Relaxed structures: Fd-3m Si(110) on Pna21 ZnSiN2(010)

4 cells of Si(110) on 3 of ZnSiN2(010), with [001] along [100]; the film is strained by −2.0% and −3.7% in the plane and +2.1% along its normal. The learned potential PET-MAD placed the film on the substrate, for up to three pairs of terminations. DFT then relaxed up to 6 Å on each side of the interface, with the rest of the substrate held and the rest of the film rigid, and the same atoms of each slab alone.

The interface (H8N72Si132Zn36), relaxed in r2SCAN+rVV10:
248
Lattice="0 5.2289 0 -15.0559 0 0 0 0 56" pbc="T T F"
N -12.035 2.119 7.127
N -7.016 2.119 7.127
N -1.998 2.119 7.127
Zn -10.158 2.077 7.42
Zn -5.139 2.077 7.42
Zn -0.121 2.077 7.42
N -14.257 0.33 7.527
N -9.238 0.33 7.527
N -4.219 0.33 7.527
Si -12.631 0.675 7.634
Si -7.613 0.675 7.634
Si -2.594 0.675 7.634
N -11.761 4.924 8.718
N -6.742 4.924 8.718
N -1.723 4.924 8.718
Zn -12.557 3.094 8.81
Zn -7.538 3.094 8.81
Zn -2.519 3.094 8.81
Si -15.038 4.845 8.882
Si -10.019 4.845 8.882
Si -5.001 4.845 8.882
N -14.577 3.181 9.057
N -9.558 3.181 9.057
N -4.539 3.181 9.057
N -14.584 0.561 10.298
N -9.565 0.561 10.298
N -4.547 0.561 10.298
Zn -12.547 0.447 10.498
Zn -7.528 0.447 10.498
Zn -2.51 0.447 10.498
Si -10.045 2.239 10.455
Si -5.027 2.239 10.455
Si -0.008 2.239 10.455
N -11.784 2.33 10.602
N -6.765 2.33 10.602
N -1.747 2.33 10.602
N -14.29 2.91 11.853
N -9.271 2.91 11.853
N -4.253 2.91 11.853
Si -12.551 2.994 12.007
Si -7.533 2.994 12.007
Si -2.514 2.994 12.007
Zn -10.038 4.793 12.014
Zn -5.019 4.793 12.014
Zn 0 4.793 12.014
N -12.071 4.665 12.178
N -7.052 4.665 12.178
N -2.033 4.665 12.178
N -12.071 2.051 13.403
N -7.052 2.051 13.403
N -2.033 2.051 13.403
Si -12.55 0.38 13.571
Si -7.531 0.38 13.571
Si -2.513 0.38 13.571
Zn -10.037 2.178 13.575
Zn -5.018 2.178 13.575
Zn 0 2.178 13.575
N -14.285 0.291 13.735
N -9.267 0.291 13.735
N -4.248 0.291 13.735
N -11.776 4.938 14.969
N -6.757 4.938 14.969
N -1.739 4.938 14.969
Zn -12.546 3.051 15.129
Zn -7.528 3.051 15.129
Zn -2.509 3.051 15.129
Si -10.041 4.849 15.133
Si -5.022 4.849 15.133
Si -0.003 4.849 15.133
N -14.58 3.178 15.3
N -9.561 3.178 15.3
N -4.543 3.178 15.3
N -14.58 0.563 16.526
N -9.561 0.563 16.526
N -4.543 0.563 16.526
Zn -12.546 0.436 16.697
Zn -7.528 0.436 16.697
Zn -2.509 0.436 16.697
Si -10.041 2.235 16.693
Si -5.022 2.235 16.693
Si -0.003 2.235 16.693
N -11.776 2.323 16.857
N -6.757 2.323 16.857
N -1.739 2.323 16.857
N -14.285 2.906 18.091
N -9.267 2.906 18.091
N -4.248 2.906 18.091
Si -12.55 2.994 18.255
Si -7.531 2.994 18.255
Si -2.513 2.994 18.255
Zn -10.037 4.792 18.251
Zn -5.018 4.792 18.251
Zn 0 4.792 18.251
N -12.071 4.665 18.422
N -7.052 4.665 18.422
N -2.033 4.665 18.422
N -7.068 2.054 19.645
N -12.071 2.051 19.652
N -2.022 2.059 19.66
Si -12.552 0.377 19.808
Si -7.533 0.384 19.811
Si -2.512 0.385 19.824
Zn -10.031 2.168 19.824
Zn -5.029 2.181 19.787
Zn -0.002 2.175 19.835
N -4.248 0.313 19.944
N -14.289 0.278 19.986
N -9.27 0.279 19.973
N -11.763 4.919 21.187
N -1.751 4.944 21.243
N -6.763 4.961 21.213
Si -5.016 4.878 21.346
Zn -12.549 3.054 21.378
Zn -7.506 3.072 21.363
Zn -2.53 3.051 21.414
N -4.576 3.195 21.439
Si -10.034 4.826 21.368
Si -0.021 4.837 21.384
N -14.572 3.173 21.616
N -9.536 3.165 21.591
N -4.551 0.618 22.718
N -9.556 0.533 22.755
N -14.544 0.551 22.758
Zn -12.517 0.466 22.869
Zn -7.509 0.476 22.935
Si -10.043 2.185 22.94
Si -5.016 2.297 22.884
Si -0.008 2.196 22.985
Zn -2.534 0.468 23.052
N -11.759 2.333 23.085
N -6.776 2.368 23.101
N -1.72 2.328 23.179
N -4.219 3.134 24.098
Zn -14.834 4.687 24.409
N -9.319 2.727 24.496
N -14.217 2.756 24.47
Si -2.573 3.13 24.505
Zn -9.99 4.722 24.459
Zn -5.074 4.837 24.47
Si -12.397 2.988 24.588
Si -7.477 3.009 24.553
N -12.049 4.707 24.552
N -7.34 4.718 24.691
N -1.792 4.686 24.717
Si -12.112 0.625 25.911
Si -9.924 1.653 25.938
Si -14.281 1.617 25.954
Si -7.966 0.284 26.175
Si -1.305 0.33 26.189
Si -4.624 0.703 26.39
Si -6.502 2.002 26.427
Si -2.764 1.996 26.491
Si -12.121 4.354 27.877
Si -10.217 2.95 27.982
Si -14.053 2.962 27.976
Si -8.418 4.391 28.167
Si -0.806 4.403 28.154
Si -4.646 4.545 28.246
Si -6.504 3.183 28.36
Si -2.753 3.223 28.382
Si -12.142 0.336 29.991
Si -13.964 1.795 30.047
Si -8.438 0.471 30.103
Si -0.793 0.477 30.098
Si -10.319 1.788 30.05
Si -4.619 0.505 30.193
Si -6.525 1.771 30.169
Si -2.71 1.779 30.168
Si -14.025 3.067 32.063
Si -10.261 3.067 32.063
Si -6.497 3.067 32.063
Si -2.733 3.067 32.063
Si -12.144 4.407 32.063
Si -8.38 4.407 32.063
Si -4.616 4.407 32.063
Si -0.852 4.407 32.063
Si -12.143 0.452 34.023
Si -8.38 0.452 34.023
Si -4.615 0.452 34.023
Si -0.851 0.452 34.023
Si -14.026 1.792 34.023
Si -10.262 1.792 34.023
Si -6.498 1.792 34.023
Si -2.734 1.792 34.023
Si -14.025 3.067 35.982
Si -10.261 3.067 35.982
Si -6.497 3.067 35.982
Si -2.733 3.067 35.982
Si -12.144 4.407 35.982
Si -8.38 4.407 35.982
Si -4.616 4.407 35.982
Si -0.852 4.407 35.982
Si -12.143 0.452 37.942
Si -8.38 0.452 37.942
Si -4.615 0.452 37.942
Si -0.851 0.452 37.942
Si -14.026 1.792 37.942
Si -10.262 1.792 37.942
Si -6.498 1.792 37.942
Si -2.734 1.792 37.942
Si -14.025 3.067 39.901
Si -10.261 3.067 39.901
Si -6.497 3.067 39.901
Si -2.733 3.067 39.901
Si -12.144 4.407 39.901
Si -8.38 4.407 39.901
Si -4.616 4.407 39.901
Si -0.852 4.407 39.901
Si -12.143 0.452 41.861
Si -8.38 0.452 41.861
Si -4.615 0.452 41.861
Si -0.851 0.452 41.861
Si -14.026 1.792 41.861
Si -10.262 1.792 41.861
Si -6.498 1.792 41.861
Si -2.734 1.792 41.861
Si -14.024 3.072 43.812
Si -10.26 3.072 43.812
Si -6.496 3.072 43.812
Si -2.732 3.072 43.812
Si -12.141 4.406 43.812
Si -8.377 4.406 43.812
Si -4.613 4.406 43.812
Si -0.849 4.406 43.812
Si -12.139 0.453 45.764
Si -8.375 0.453 45.764
Si -4.611 0.453 45.764
Si -0.847 0.453 45.764
Si -14.02 1.8 45.765
Si -10.256 1.8 45.765
Si -6.492 1.8 45.765
Si -2.728 1.8 45.765
Si -14.02 3.074 47.723
Si -10.256 3.074 47.723
Si -6.492 3.074 47.723
Si -2.728 3.074 47.723
Si -12.138 4.413 47.722
Si -8.374 4.413 47.722
Si -4.61 4.413 47.722
Si -0.846 4.413 47.722
H -12.138 0.114 48.891
H -8.374 0.114 48.891
H -4.61 0.114 48.891
H -0.846 0.114 48.891
H -14.016 2.143 48.891
H -10.252 2.143 48.891
H -6.488 2.143 48.891
H -2.724 2.143 48.891

The strained slab of Fd-3m Si(110) alone (H8Si96), relaxed in r2SCAN+rVV10:
104
Lattice="0 5.2289 0 -15.0559 0 0 0 0 38.4" pbc="T T F"
Si -14.061 2.088 7.688
Si -10.297 2.088 7.688
Si -6.533 2.088 7.687
Si -2.77 2.088 7.688
Si -12.179 0.962 8.458
Si -8.415 0.962 8.458
Si -4.652 0.962 8.458
Si -0.888 0.962 8.458
Si -14.057 3.078 9.866
Si -10.293 3.078 9.866
Si -6.529 3.078 9.865
Si -2.765 3.078 9.866
Si -12.175 4.446 9.975
Si -8.411 4.446 9.975
Si -4.647 4.446 9.975
Si -0.883 4.446 9.975
Si -12.175 0.503 11.934
Si -8.411 0.503 11.934
Si -4.647 0.503 11.934
Si -0.883 0.503 11.934
Si -14.057 1.856 11.888
Si -10.293 1.856 11.888
Si -6.529 1.856 11.888
Si -2.765 1.856 11.888
Si -14.056 3.107 13.879
Si -10.292 3.107 13.879
Si -6.528 3.107 13.879
Si -2.764 3.107 13.879
Si -12.174 4.447 13.879
Si -8.411 4.447 13.879
Si -4.646 4.447 13.879
Si -0.883 4.447 13.879
Si -12.174 0.493 15.838
Si -8.41 0.493 15.838
Si -4.646 0.493 15.838
Si -0.882 0.493 15.838
Si -14.056 1.833 15.838
Si -10.292 1.833 15.838
Si -6.529 1.833 15.838
Si -2.765 1.833 15.838
Si -14.056 3.107 17.798
Si -10.292 3.107 17.798
Si -6.528 3.107 17.798
Si -2.764 3.107 17.798
Si -12.174 4.447 17.798
Si -8.411 4.447 17.798
Si -4.646 4.447 17.798
Si -0.883 4.447 17.798
Si -12.174 0.493 19.757
Si -8.41 0.493 19.757
Si -4.646 0.493 19.757
Si -0.882 0.493 19.757
Si -14.056 1.833 19.758
Si -10.292 1.833 19.758
Si -6.529 1.833 19.758
Si -2.765 1.833 19.758
Si -14.056 3.107 21.717
Si -10.292 3.107 21.717
Si -6.528 3.107 21.717
Si -2.764 3.107 21.717
Si -12.174 4.447 21.717
Si -8.411 4.447 21.717
Si -4.646 4.447 21.717
Si -0.883 4.447 21.717
Si -12.174 0.493 23.676
Si -8.41 0.493 23.676
Si -4.646 0.493 23.676
Si -0.882 0.493 23.676
Si -14.056 1.833 23.677
Si -10.292 1.833 23.677
Si -6.529 1.833 23.677
Si -2.765 1.833 23.677
Si -14.054 3.113 25.628
Si -10.29 3.113 25.628
Si -6.526 3.113 25.628
Si -2.762 3.113 25.628
Si -12.171 4.447 25.628
Si -8.408 4.447 25.628
Si -4.644 4.447 25.628
Si -0.88 4.447 25.628
Si -12.17 0.494 27.58
Si -8.406 0.494 27.58
Si -4.642 0.494 27.58
Si -0.878 0.494 27.58
Si -14.051 1.841 27.581
Si -10.287 1.841 27.581
Si -6.523 1.841 27.581
Si -2.759 1.841 27.581
Si -14.051 3.114 29.539
Si -10.287 3.114 29.539
Si -6.523 3.114 29.539
Si -2.759 3.114 29.539
Si -12.168 4.454 29.538
Si -8.404 4.454 29.538
Si -4.641 4.454 29.538
Si -0.876 4.454 29.538
H -12.169 0.155 30.707
H -8.405 0.155 30.707
H -4.641 0.155 30.707
H -0.877 0.155 30.707
H -14.046 2.184 30.707
H -10.282 2.184 30.707
H -6.518 2.184 30.707
H -2.754 2.184 30.707

The interface (H8N72Si132Zn36), relaxed in r2SCAN+rVV10:
248
Lattice="0 5.2289 0 -15.0559 0 0 0 0 56" pbc="T T F"
N -14.305 2.886 7.125
N -9.287 2.886 7.125
N -4.268 2.886 7.125
Zn -10.141 4.562 7.437
Zn -5.123 4.562 7.437
Zn -0.104 4.562 7.437
N -12.053 4.673 7.51
N -7.034 4.673 7.51
N -2.015 4.673 7.51
Si -12.77 3.154 7.609
Si -7.751 3.154 7.609
Si -2.733 3.154 7.609
N -12.053 2.047 8.696
N -7.035 2.047 8.696
N -2.016 2.047 8.696
Zn -10.044 2.131 8.803
Zn -5.026 2.131 8.803
Zn -0.007 2.131 8.803
Si -12.558 0.385 8.867
Si -7.54 0.385 8.867
Si -2.521 0.385 8.867
N -14.292 0.284 9.041
N -9.273 0.284 9.041
N -4.255 0.284 9.041
N -11.782 4.958 10.29
N -6.764 4.958 10.29
N -1.745 4.958 10.29
Zn -12.55 3.071 10.478
Zn -7.531 3.071 10.478
Zn -2.512 3.071 10.478
Si -10.041 4.846 10.451
Si -5.022 4.846 10.451
Si -0.004 4.846 10.451
N -14.583 3.169 10.599
N -9.564 3.169 10.599
N -4.546 3.169 10.599
N -14.578 0.561 11.841
N -9.56 0.561 11.841
N -4.541 0.561 11.841
Zn -12.547 0.439 12.017
Zn -7.528 0.439 12.017
Zn -2.51 0.439 12.017
Si -10.038 2.233 11.998
Si -5.019 2.233 11.998
Si 0 2.233 11.998
N -11.776 2.323 12.165
N -6.757 2.323 12.165
N -1.739 2.323 12.165
N -14.285 2.906 13.399
N -9.267 2.906 13.399
N -4.248 2.906 13.399
Si -12.55 2.994 13.563
Si -7.531 2.994 13.563
Si -2.513 2.994 13.563
Zn -10.037 4.792 13.559
Zn -5.018 4.792 13.559
Zn 0 4.792 13.559
N -12.071 4.665 13.73
N -7.052 4.665 13.73
N -2.033 4.665 13.73
N -12.071 2.051 14.956
N -7.052 2.051 14.956
N -2.033 2.051 14.956
Si -12.55 0.38 15.123
Si -7.531 0.38 15.123
Si -2.513 0.38 15.123
Zn -10.037 2.178 15.127
Zn -5.018 2.178 15.127
Zn 0 2.178 15.127
N -14.285 0.291 15.287
N -9.267 0.291 15.287
N -4.248 0.291 15.287
N -11.776 4.938 16.521
N -6.757 4.938 16.521
N -1.739 4.938 16.521
Zn -12.546 3.051 16.681
Zn -7.528 3.051 16.681
Zn -2.509 3.051 16.681
Si -10.041 4.849 16.685
Si -5.022 4.849 16.685
Si -0.003 4.849 16.685
N -14.58 3.178 16.852
N -9.561 3.178 16.852
N -4.543 3.178 16.852
N -14.58 0.563 18.078
N -9.561 0.563 18.078
N -4.543 0.563 18.078
Zn -12.546 0.436 18.249
Zn -7.528 0.436 18.249
Zn -2.509 0.436 18.249
Si -10.041 2.235 18.245
Si -5.022 2.235 18.245
Si -0.003 2.235 18.245
N -11.776 2.323 18.409
N -6.757 2.323 18.409
N -1.739 2.323 18.409
N -14.289 2.905 19.641
N -9.261 2.917 19.639
N -4.249 2.896 19.652
Si -12.547 3.003 19.792
Si -7.527 3.007 19.823
Si -2.516 2.98 19.809
Zn -10.034 4.798 19.79
Zn -5.016 4.787 19.809
Zn -0.003 4.784 19.793
N -12.083 4.675 19.947
N -7.029 4.681 19.987
N -2.037 4.652 19.98
N -2.033 2.025 21.199
N -12.065 2.057 21.167
N -7.054 2.09 21.248
Si -12.554 0.394 21.335
Zn -0.009 2.126 21.323
Si -7.523 0.405 21.382
Si -2.511 0.357 21.375
Zn -5.042 2.142 21.355
Zn -10.003 2.23 21.406
N -14.291 0.268 21.548
N -9.26 0.321 21.461
N -4.239 0.268 21.578
N -11.802 4.948 22.708
Zn -12.558 3.08 22.827
N -1.725 4.909 22.77
N -6.734 4.984 22.811
Zn -2.434 3.007 22.935
Si -5.015 4.777 22.945
Si 0.001 4.754 22.907
Si -10.061 4.966 22.892
N -14.598 3.087 23.045
Zn -7.57 3.13 23.082
N -4.463 3.104 23.076
N -9.596 3.309 23.117
N -9.642 0.794 24.134
N -14.618 0.387 24.407
N -4.434 0.41 24.439
Zn -12.393 0.419 24.489
Zn -2.346 0.445 24.542
Zn -7.673 0.646 24.511
Si -14.938 2.157 24.499
Si -4.895 2.17 24.488
Si -10.224 2.342 24.458
N -12.001 2.375 24.583
N -1.629 2.288 24.717
N -6.583 2.365 24.742
Si -13.16 2.916 25.871
Si -4.324 4.502 25.95
Si -2.018 3.487 25.976
Si -14.96 4.721 26.017
Si -6.342 3.267 26.266
Si -9.759 3.335 26.481
Si -11.625 4.69 26.459
Si -7.984 4.769 26.491
Si -4.003 0.671 27.972
Si -0.222 0.785 28.015
Si -2.138 2.151 28.002
Si -13.415 2.12 28.112
Si -5.88 2.019 28.172
Si -9.706 2.012 28.34
Si -11.621 0.724 28.353
Si -7.789 0.746 28.39
Si -0.299 4.737 30.049
Si -5.846 3.338 30.116
Si -2.144 3.322 30.075
Si -13.494 3.359 30.104
Si -3.987 4.724 30.058
Si -9.697 3.366 30.196
Si -11.601 4.647 30.227
Si -7.766 4.62 30.225
Si -11.559 0.735 32.093
Si -7.795 0.735 32.093
Si -4.031 0.735 32.093
Si -0.267 0.735 32.093
Si -13.441 2.075 32.093
Si -9.677 2.075 32.093
Si -5.913 2.075 32.093
Si -2.149 2.075 32.093
Si -13.441 3.349 34.052
Si -9.677 3.349 34.052
Si -5.913 3.349 34.052
Si -2.149 3.349 34.052
Si -11.559 4.689 34.052
Si -7.795 4.689 34.052
Si -4.031 4.689 34.052
Si -0.267 4.689 34.052
Si -11.559 0.735 36.012
Si -7.795 0.735 36.012
Si -4.031 0.735 36.012
Si -0.267 0.735 36.012
Si -13.441 2.075 36.012
Si -9.677 2.075 36.012
Si -5.913 2.075 36.012
Si -2.149 2.075 36.012
Si -13.441 3.349 37.971
Si -9.677 3.349 37.971
Si -5.913 3.349 37.971
Si -2.149 3.349 37.971
Si -11.559 4.689 37.971
Si -7.795 4.689 37.971
Si -4.031 4.689 37.971
Si -0.267 4.689 37.971
Si -11.559 0.735 39.931
Si -7.795 0.735 39.931
Si -4.031 0.735 39.931
Si -0.267 0.735 39.931
Si -13.441 2.075 39.931
Si -9.677 2.075 39.931
Si -5.913 2.075 39.931
Si -2.149 2.075 39.931
Si -13.441 3.349 41.89
Si -9.677 3.349 41.89
Si -5.913 3.349 41.89
Si -2.149 3.349 41.89
Si -11.559 4.689 41.89
Si -7.795 4.689 41.89
Si -4.031 4.689 41.89
Si -0.267 4.689 41.89
Si -11.557 0.74 43.841
Si -7.793 0.74 43.841
Si -4.029 0.74 43.841
Si -0.265 0.74 43.841
Si -13.438 2.074 43.842
Si -9.674 2.074 43.842
Si -5.91 2.074 43.842
Si -2.146 2.074 43.842
Si -13.437 3.35 45.794
Si -9.673 3.35 45.794
Si -5.909 3.35 45.794
Si -2.145 3.35 45.794
Si -11.554 4.697 45.795
Si -7.79 4.697 45.795
Si -4.026 4.697 45.795
Si -0.262 4.697 45.795
Si -11.554 0.742 47.753
Si -7.79 0.742 47.753
Si -4.026 0.742 47.753
Si -0.262 0.742 47.753
Si -13.435 2.081 47.752
Si -9.671 2.081 47.752
Si -5.907 2.081 47.752
Si -2.143 2.081 47.752
H -13.435 3.011 48.92
H -9.671 3.011 48.92
H -5.907 3.011 48.92
H -2.143 3.011 48.92
H -11.549 5.04 48.921
H -7.785 5.04 48.921
H -4.021 5.04 48.921
H -0.257 5.04 48.921
